Relaxed structures: amorphous Ga69Zr19In12 oxide

A learned potential made each cell by melting and quenching, and DFT then relaxed it at 0 K.

A cell of the glass, with its volume free (Ga27In5O62Zr7), relaxed in r2SCAN+rVV10:
101
Lattice="10.6435 0 0 0 10.6435 0 0 0 10.6435" pbc="T T T"
O 3.782 9.483 0.247
O 1.189 3.392 0.256
O 7.656 7.565 0.379
Ga 6.71 3.459 0.642
In 9.747 8.429 0.727
O 7.531 1.77 0.776
Ga 2.893 7.777 0.788
Ga 4.241 0.466 0.948
O 4.573 6.464 0.88
O 1.144 8.862 0.975
O 2.66 1.466 1.12
Ga 3.705 4.813 1.14
O 7.883 4.845 1.054
Ga 1.354 0.052 1.204
O 1.975 6.05 1.152
O 5.207 3.661 1.662
O 0.134 1.365 1.798
O 10.541 4.606 2.071
O 8.768 9.713 2.097
Ga 1.016 3.056 2.196
O 5.016 0.973 2.532
In 8.874 1.088 2.482
O 2.809 3.841 2.542
Ga 0.833 6.108 2.636
O 3.367 8.044 2.603
O 9.897 7.2 2.715
In 5.303 7.296 2.684
Zr 8.603 5.369 2.848
Ga 4.245 2.718 3.042
O 2.035 10.344 3.044
O 7.3 6.925 3.091
O 8.329 2.914 3.177
O 6.112 9.179 3.526
Zr 8.094 8.767 3.732
Ga 2.412 8.753 3.974
O 0.916 2.611 4.126
Ga 5.012 10.59 4.134
Ga 1.836 1.051 4.186
O 1.691 6.542 4.236
O 4.545 6.049 4.274
Ga 7.005 2.707 4.403
O 5.298 3.484 4.461
O 7.456 4.742 4.525
O 9.981 5.378 4.477
O 8.466 0.033 4.603
O 3.607 1.566 4.617
O 0.774 8.759 4.921
O 6.114 1.126 5.13
O 3.89 9.307 5.094
Ga 3.011 5.705 5.242
Ga 10.599 7.039 5.153
Ga 5.892 5.337 5.323
O 8.898 7.887 5.441
Ga 9.07 4.183 5.526
O 2.911 4.002 5.872
O 1.371 0.692 5.954
O 8.055 2.632 6.035
O 6.268 7.03 6.062
Zr 4.658 2.557 6.297
Zr 7.818 0.471 6.509
Zr 1.471 2.666 6.497
Ga 0.596 9.739 6.459
O 10.515 3.791 6.621
O 3.307 6.781 6.805
Ga 7.963 7.068 6.81
Zr 4.852 8.391 6.761
O 6.573 9.571 6.833
O 0.232 6.663 6.944
O 5.51 4.39 6.962
O 8.406 5.241 6.951
O 9.734 10.435 7.235
O 6.075 1.659 7.598
O 3.244 2.242 7.685
O 1.513 8.91 7.787
Ga 10.245 5.145 7.893
Ga 1.781 7.007 8.01
O 4.092 9.882 8.015
In 7.62 3.445 8.1
O 0.805 2.182 8.413
O 8.493 1.518 8.549
O 5.375 7.421 8.64
O 8.173 7.361 8.58
Ga 5.284 0.428 8.722
Ga 10.427 0.661 8.824
O 1.281 5.284 8.763
In 4.814 5.434 8.867
Ga 2.67 9.461 9.218
O 9.179 4.468 9.267
Ga 6.802 8.223 9.534
O 6.432 4.256 9.594
O 2.695 7.58 9.553
Zr 2.496 2.348 9.736
O 6.577 10.078 9.68
O 1.561 0.262 9.771
O 4.521 1.448 10.029
O 3.546 4.235 9.972
Ga 7.968 0.596 10.097
Ga 8.401 5.951 10.186
O 9.552 10.315 10.189
Ga 0.751 5.158 10.568
O 10.148 6.539 10.556

A cell of the glass, with its volume free (Ga26In4O61Zr8), relaxed in r2SCAN+rVV10:
99
Lattice="10.5878 0 0 0 10.5878 0 0 0 10.5878" pbc="T T T"
Zr 6.157 1.904 0.038
Ga 1.953 5.59 0.136
O 6.946 9.232 0.341
Ga 9.431 6.453 0.382
O 1.588 9.387 0.394
O 9.543 8.277 0.495
Ga 8.71 10.051 0.46
O 6.939 3.743 0.764
Ga 3.418 2.791 0.903
O 1.874 3.95 0.947
O 9.934 2.404 0.978
O 7.704 1.011 1.07
Ga 8.763 3.822 1.102
O 2.704 6.979 1.109
O 4.894 1.249 1.555
O 2.273 1.515 1.735
Zr 5.939 5.428 1.681
Ga 0.375 8.865 1.691
O 4.288 9.157 1.729
O 9.484 5.329 1.894
Ga 0.875 2.727 1.96
O 4.58 3.814 1.958
Ga 6.132 9.097 2.056
O 9.58 10.04 2.297
Ga 3.414 0.167 2.46
O 6.724 7.426 2.614
O 0.661 7.408 2.783
Ga 7.977 0.988 2.936
O 4.526 6.167 2.988
O 2.053 9.517 3.131
Zr 2.832 7.395 3.163
Ga 4.968 2.515 3.312
O 6.967 5.024 3.258
O 6.78 2.384 3.378
O 7.083 10.005 3.369
O 0.553 3.494 3.541
In 10.528 5.58 3.774
O 3.973 1.066 4.013
In 8.725 8.753 3.983
O 9.009 1.848 4.207
O 2.059 5.926 4.348
O 4.368 8.204 4.404
Zr 5.893 6.734 4.484
Zr 7.634 3.675 4.734
O 9.233 6.875 4.791
Ga 1.231 9.865 4.785
O 4.462 3.403 4.955
O 1.513 1.034 5.181
O 10.05 9.803 5.22
O 9.466 4.219 5.316
Ga 3.126 2.063 5.427
Zr 10.544 2.437 5.379
O 7.205 8.092 5.521
O 6.539 5.225 5.682
O 2.062 8.532 5.822
O 1.754 3.361 5.943
Ga 2.253 5.117 5.963
Ga 3.854 8.462 6.177
O 6.751 2.75 6.378
Ga 5.362 4.063 6.598
Ga 8.596 7.049 6.608
O 4.848 7.043 6.737
O 7.758 10.547 6.832
Ga 6.568 9.165 6.914
O 4.853 9.84 6.9
O 1.11 6.137 7.023
O 3.668 4.753 7.102
O 3.65 1.857 7.235
O 9.65 1.792 7.254
In 9.731 10.129 7.409
Ga 1.257 7.993 7.498
O 9.936 8.027 7.497
Ga 7.459 1.594 7.606
O 8.745 5.551 7.727
O 1.161 9.875 7.938
O 7.331 8.008 8.109
Ga 4.425 0.535 8.209
Ga 10.525 5.453 8.297
O 0.662 3.787 8.409
O 5.866 4.807 8.371
Ga 4.352 6.135 8.386
In 2.718 3.281 8.522
O 2.834 7.692 8.577
O 6.122 0.83 8.851
Ga 7.594 4.699 9.005
O 7.794 2.69 9.079
Zr 10.025 2.416 9.316
O 3.494 10.309 9.55
O 9.581 0.262 9.579
O 1.399 1.782 9.562
O 3.256 5.095 9.567
Ga 1.553 10.584 9.57
Ga 6.827 7.766 9.816
O 4.265 2.539 9.879
O 0.431 6.31 9.925
O 9.271 4.399 9.959
O 5.064 7.206 9.978
Zr 3.426 8.434 10.392
O 7.543 6.196 10.511

A cell of the glass, with its volume free (Ga27In5O62Zr7), relaxed in r2SCAN+rVV10:
101
Lattice="10.7669 0 0 0 10.7669 0 0 0 10.7669" pbc="T T T"
In 10.67 0.377 0.031
In 5.622 8.224 0.11
O 7.75 5.225 0.373
O 1.848 6.974 0.356
O 10.646 8.7 0.528
O 3.771 9.21 0.458
Ga 9.404 4.389 0.62
O 1.736 10.523 0.835
Zr 7.632 1.353 0.928
Ga 3.398 6.036 0.859
Ga 2.107 2.654 1.246
O 6.248 2.883 1.306
Ga 8.976 8.382 1.302
O 3.101 4.276 1.379
O 6.273 10.723 1.366
Zr 4.25 0.076 1.681
O 9.343 0.404 1.696
O 9.242 6.598 1.808
Zr 1.796 8.577 1.759
Ga 7.346 5.992 2.034
O 6.333 7.661 2.021
O 3.647 1.95 2.135
O 10.444 4.238 2.13
O 5.478 5.316 2.15
Ga 4.747 3.533 2.197
O 3.486 7.291 2.275
O 1.037 1.937 2.655
O 8.358 2.411 2.771
O 8.496 8.979 2.936
O 0.755 7.416 3.05
O 2.705 10.088 3.064
Ga 10.198 2.702 3.2
Ga 4.966 6.778 3.254
Ga 6.708 9.136 3.371
O 5.023 9.898 3.412
Ga 9.216 10.62 3.542
O 8.016 5.148 3.576
Zr 10.247 5.824 3.599
O 0.217 9.862 3.598
Ga 1.389 0.535 3.818
Ga 7.3 3.457 3.852
O 5.453 3.25 3.971
O 7.493 10.666 4.416
O 6.142 7.647 4.484
O 10.106 1.23 4.599
O 4.106 5.799 4.589
Ga 0.469 8.388 4.731
O 10.413 3.78 4.832
Ga 3.689 9.818 4.765
O 9.659 7.206 4.936
O 1.18 5.802 4.967
O 2.768 3.281 5.322
Ga 4.407 4.096 5.253
O 2.511 8.396 5.3
O 2.428 0.449 5.38
O 7.783 3.014 5.633
Ga 2.77 6.606 5.554
Ga 9.547 2.453 5.895
O 5.039 9.904 6.113
Ga 6.86 10.394 6.083
Ga 1.291 4.359 6.2
Ga 6.587 7.244 6.204
O 0.044 8.927 6.462
Ga 2.796 1.853 6.557
O 7.811 5.99 6.715
O 5.395 4.432 6.759
O 7.496 8.74 6.817
Ga 7.215 4.277 6.877
O 2.692 5.481 7.036
In 9.805 6.831 6.975
O 4.982 7.214 7.207
O 4.321 1.503 7.425
O 10.616 4.866 7.408
O 1.486 2.824 7.498
O 7.554 0.393 7.558
O 9.691 2.113 7.698
Ga 4.712 8.995 7.691
Ga 1.27 9.156 7.769
In 4.28 5.51 8.305
O 3.067 9.42 8.29
O 1.147 7.386 8.379
O 7.674 3.684 8.512
Ga 8.072 1.785 8.684
O 9.323 7.806 8.775
Zr 7.972 9.367 8.815
Zr 0.074 3.348 8.878
O 0.951 10.489 9.045
Ga 4.733 1.908 9.118
O 5.912 9.238 9.053
O 4.555 3.765 9.46
O 8.735 0.277 9.848
O 6.509 1.734 9.785
Ga 2.682 10.348 9.912
Zr 0.151 7.056 9.983
O 10.556 5.06 10.083
In 6.449 3.969 10.241
O 4.652 6.398 10.247
O 3.815 0.963 10.376
O 1.047 2.406 10.508
O 9.079 2.726 10.543
O 7.738 8.563 10.718

A cell of the glass, with its volume free (Ga27In5O62Zr7), relaxed in r2SCAN+rVV10:
101
Lattice="10.8042 0 0 0 10.8042 0 0 0 10.8042" pbc="T T T"
O 4.275 10.238 0.193
O 7.194 10.246 0.33
Ga 2.329 2.011 0.371
O 1.53 0.412 0.697
Zr 7.463 1.542 0.81
O 1.293 3.459 0.885
O 5.422 7.767 0.902
O 9.526 1.163 0.991
O 9.759 4.394 1.031
Ga 7.514 8.136 0.989
In 10.561 10.107 0.962
O 3.662 5.721 1.165
Ga 9.815 6.346 1.172
O 7.945 6.316 1.306
Ga 2.801 10.035 1.277
O 9.416 8.422 1.46
O 3.609 2.593 1.631
Ga 5.583 10.074 1.598
Ga 2.769 4.293 1.812
O 1.862 8.657 1.945
O 7.803 3.125 1.992
Zr 10.197 2.772 2.19
O 6.077 1.005 2.299
Ga 7.37 4.877 2.304
Ga 4.716 6.796 2.327
O 6.75 8.965 2.558
O 3.943 10.424 2.757
O 10.423 6.563 2.894
Ga 4.38 1.494 2.963
O 1.103 1.76 3.122
O 5.816 5.536 3.105
O 10.671 10.065 3.133
Ga 10.133 8.324 3.404
O 2.53 4.66 3.638
O 3.641 7.399 3.748
O 9.299 1.633 3.782
O 0.065 3.856 3.793
Ga 2.275 8.752 3.761
O 8.161 5.141 4.033
Ga 9.99 5.363 4.169
Ga 6.979 8.999 4.338
O 3.685 2.329 4.426
Ga 1.842 3.03 4.383
Zr 0.203 0.634 4.575
O 0.826 7.925 4.635
O 8.775 8.565 4.702
Ga 3.3 5.856 4.793
O 6.336 3.039 4.932
O 2.049 10.269 4.882
Ga 6.638 5.761 4.991
O 6.743 10.685 5.048
Zr 7.809 1.777 5.146
O 6.132 7.596 5.122
O 4.878 5.34 5.657
O 1.158 2.067 5.843
O 10.377 5.765 5.899
O 9.542 0.397 6.133
Zr 4.728 3.215 6.161
O 2.706 6.8 6.323
Ga 8.978 9.432 6.349
O 8.991 3.035 6.441
Ga 0.615 7.297 6.355
Ga 2.961 10.714 6.409
O 4.457 9.628 6.505
O 2.756 4.059 6.587
O 7.532 5.718 6.693
In 4.76 7.576 6.7
Ga 9.123 4.816 6.892
Ga 6.11 10.544 6.895
O 3.775 1.483 6.978
O 7.164 1.318 7.112
O 10.495 8.754 7.129
O 7.457 9.205 7.337
O 1.59 0.129 7.72
Zr 1.93 2.367 7.803
Ga 2.353 5.512 7.837
O 5.445 3.546 7.927
O 0.743 6.521 8.036
Zr 8.969 1.758 8.113
Ga 0.187 9.993 8.439
O 5.586 7.158 8.466
O 0.024 2.334 8.73
O 9.165 4.969 8.732
In 7.461 6.283 8.782
O 5.821 10.522 8.759
O 9.253 10.643 8.931
O 1.849 4.115 8.965
O 2.951 6.797 9.185
Ga 7.494 9.679 9.251
O 3.082 1.724 9.525
Ga 6.289 3.387 9.488
Ga 1.219 7.371 9.647
Ga 4.644 0.735 9.706
O 7.977 2.493 9.702
O 7.89 7.994 9.922
In 10.791 4.296 9.95
O 0.685 9.099 9.968
O 6.315 5.079 10.187
In 4.687 6.45 10.212
O 5.672 2.017 10.576
O 0.371 6.259 10.771

A cell of the glass, with its volume free (Ga26In4O61Zr8), relaxed in r2SCAN+rVV10:
99
Lattice="10.5588 0 0 0 10.5588 0 0 0 10.5588" pbc="T T T"
In 2.122 10.523 0.024
O 4.958 3.739 0.141
O 8.27 8.13 0.11
O 7.642 0.397 0.156
Ga 8.872 1.799 0.297
O 0.235 7.4 0.415
O 3.226 6.173 0.611
O 7.772 3.172 0.727
O 2.329 3.544 0.742
O 7.182 5.635 0.724
Ga 3.827 2.46 0.863
O 5.503 7.518 1.145
Ga 7.717 9.474 1.239
Zr 5.124 5.499 1.279
O 3.522 9.337 1.332
O 10.032 4.754 1.401
O 10.108 1.936 1.623
Ga 0.773 3.357 1.742
O 1.768 0.807 1.896
O 9.3 9.712 2.147
O 4.457 1.518 2.309
Zr 8.097 4.677 2.319
In 10.185 7.801 2.41
O 6.513 9.53 2.585
Ga 0.068 0.362 2.657
O 6.19 4.011 2.733
Ga 3.217 0.084 2.812
O 8.442 6.756 3.024
In 4.986 8.148 3.015
O 4.527 6.079 3.21
O 0.861 9.256 3.44
Ga 5.717 2.244 3.54
O 1.328 3.563 3.478
O 7.507 1.526 3.661
O 0.875 6.619 3.677
O 9.299 4.125 3.934
O 3.475 9.112 4.092
Ga 7.086 10.289 4.137
O 10.316 1.113 4.306
Ga 1.85 8.1 4.43
O 2.705 1.042 4.514
O 4.547 3.253 4.629
Ga 5.071 5.049 4.644
O 5.44 0.508 4.658
Ga 2.673 2.973 4.714
Ga 7.835 7.21 4.734
Zr 0.473 5.01 4.79
O 6.098 8.034 4.874
In 8.851 2.397 5.031
O 6.91 5.467 4.993
O 8.382 9.199 5.029
O 2.511 4.802 5.229
Ga 0.977 0.809 5.653
O 9.242 6.397 5.856
Zr 3.983 10.348 5.867
O 1.342 2.615 6.149
O 7 3.011 6.105
O 1.971 7.357 6.08
O 4.638 5.792 6.348
O 1.992 10.045 6.468
Ga 5.463 7.437 6.555
O 9.419 3.723 6.675
Ga 8.486 9.908 6.708
O 9.868 0.644 6.754
Zr 7.712 4.914 6.802
Ga 2.82 5.626 6.898
O 6.743 0.03 7.037
O 4.237 1.49 7.049
O 0.806 5.263 6.974
O 4.225 8.705 6.984
Ga 6.094 1.801 7.071
Ga 10.259 6.69 7.398
O 7.06 7.012 7.389
Ga 2.187 8.423 7.629
Zr 0.455 3.372 7.95
O 0.273 8.27 8.081
O 2.863 3.916 8.276
Ga 3.18 2.085 8.432
O 2.741 6.629 8.526
O 8.654 9.707 8.534
Ga 10.237 0.599 8.597
O 1.389 1.544 8.57
O 7.009 4.605 8.626
O 6.35 1.777 8.908
O 9.14 6.244 8.898
O 9.519 2.242 9.148
Ga 6.836 10.423 9.065
O 2.772 9.185 9.207
O 5.901 8.848 9.418
O 0.75 4.655 9.536
Zr 7.026 6.868 9.516
O 5.167 6.276 9.59
Ga 9.883 8.573 9.742
Ga 2.588 5.068 9.819
Ga 6.592 3.355 9.886
O 3.673 1.289 10.017
Zr 4.078 7.945 10.2
O 0.085 10.235 10.153
Ga 10.159 5.746 10.42

A cell of the glass, with its volume free (Ga27In5O62Zr7), relaxed in r2SCAN+rVV10:
101
Lattice="10.784 0 0 0 10.784 0 0 0 10.784" pbc="T T T"
O 8.147 8.481 0.064
O 9.167 0.116 0.21
Zr 3.342 3.258 0.357
Ga 6.666 3.561 0.427
Ga 10.062 9.249 0.377
O 0.994 10.072 0.707
O 5.861 10.329 0.661
Ga 7.453 0.405 0.752
Ga 7.373 6.964 0.791
O 5.558 7.571 0.782
Ga 4.246 0.426 0.999
O 1.977 1.949 1.233
O 9.861 2.77 1.273
O 3.816 5.046 1.261
O 4.771 2.093 1.631
O 10.686 7.982 1.578
O 2.818 7.374 1.895
Ga 1.674 8.959 2.024
O 3.396 9.943 2.005
Ga 0.719 2.835 2.113
O 7.093 3.672 2.237
O 8.296 6.745 2.375
O 1.192 4.623 2.537
O 7.621 0.817 2.579
In 4.681 8.414 2.653
Ga 2.828 5.601 2.773
Zr 8.792 2.429 3.06
Ga 9.949 7.791 3.23
In 5.307 3.004 3.36
Ga 7.726 5.385 3.456
O 10.744 1.882 3.605
O 6.218 9.39 3.622
O 9.282 4.305 3.669
O 5.672 6.826 3.685
O 0.907 8.91 3.733
O 3.727 4.251 3.906
Ga 0.208 4.838 4.117
Ga 6.814 0.292 4.199
O 8.832 8.939 4.158
O 5.242 1.237 4.482
O 6.468 4.447 4.488
O 2.951 6.499 4.568
O 10.748 6.594 4.55
O 3.477 9.37 4.751
O 7.872 2.045 4.886
Ga 4.791 5.757 4.972
O 8.084 6.391 5.042
Zr 6.935 8.096 5.052
O 1.136 3.743 5.217
Ga 3.859 0.28 5.298
Ga 0.831 1.734 5.279
O 2.719 1.727 5.275
Zr 1.963 8.156 5.296
Ga 2.976 3.586 5.654
In 9.62 9.778 5.834
O 7.112 10.277 5.883
O 0.689 10.712 5.952
Zr 7.18 3.538 6.164
O 4.825 4.195 6.167
O 5.487 7.056 6.252
O 9.002 4.371 6.545
Zr 9.576 6.465 6.504
O 0.193 8.048 6.705
O 8.287 8.156 6.72
O 10.774 2.094 6.932
O 4.462 0.005 7.112
O 2.665 8.329 7.242
Ga 6.335 0.302 7.396
O 6.326 2.153 7.41
O 2.744 3.683 7.526
O 0.511 5.338 7.475
Ga 10.44 3.712 7.621
O 9.33 10.457 7.777
Ga 0.224 0.491 7.889
O 6.713 4.838 7.937
Ga 5.635 6.451 7.969
In 4.759 3.577 8.183
Ga 3.427 9.727 8.207
Ga 1.102 8.23 8.445
Ga 2.082 5.213 8.545
O 9.016 6.554 8.495
Zr 8.447 8.691 8.713
O 1.674 10.261 8.688
O 4.148 5.736 8.812
O 6.819 10.13 8.885
O 6.565 7.578 9.031
Ga 8.207 5.052 9.098
O 9.353 3.582 9.157
O 10.369 8.665 9.425
O 0.272 1.479 9.541
O 1.82 6.857 9.488
O 4.029 8.867 9.718
O 2.041 4.075 9.999
Ga 5.832 8.97 10.12
O 3.453 1.055 10.205
O 5.153 3.402 10.163
Ga 1.654 0.618 10.439
Ga 9.488 2.051 10.364
O 7.584 2.067 10.65
In 3.605 6.824 10.654
O 7.411 5.248 10.757
